Relaxed structures from a DFT study of gaseous B(vinyl)2; name: divinylboron

They can include metastable forms and fragments. An ion may have rearranged or come apart. Learned potentials proposed many of the starting structures.

The neutral form of B(vinyl)2 (1 B, 4 C and 6 H atoms, doublet), relaxed in ωB97X-D3(BJ):
11
pbc="F F F"
B -0.007 0 -0.006
C 1.244 -1.669 -1.482
C 0.914 -0.416 -1.067
H 1.948 -1.825 -2.29
H 0.819 -2.555 -1.023
H 1.389 0.422 -1.584
C -1.233 1.668 1.492
C -0.926 0.416 1.057
H -0.783 2.553 1.054
H -1.942 1.825 2.295
H -1.424 -0.421 1.554

The cation of B(vinyl)2 (1 B, 4 C and 6 H atoms, charge +1, singlet), relaxed in ωB97X-D3(BJ):
11
pbc="F F F"
B -0.383 0.036 -0.344
C 1.392 -1.385 -1.126
C 0.568 -0.35 -1.392
H 1.368 -1.918 -0.18
H 2.118 -1.73 -1.857
H 0.609 0.166 -2.347
C -0.829 1.333 1.631
C -1.282 0.416 0.75
H 0.159 1.777 1.55
H -1.442 1.667 2.463
H -2.276 -0.012 0.851

The anion of B(vinyl)2 (1 B, 4 C and 6 H atoms, charge -1, triplet), relaxed in ωB97X-D3(BJ):
11
pbc="F F F"
B -0.28 0.029 -0.252
C 1.488 -1.538 -1.301
C 0.594 -0.455 -1.317
H 2.092 -1.793 -2.169
H 1.616 -2.153 -0.414
H 0.56 0.093 -2.265
C -0.96 1.485 1.774
C -1.189 0.517 0.782
H -0.002 1.988 1.863
H -1.728 1.754 2.496
H -2.19 0.073 0.802
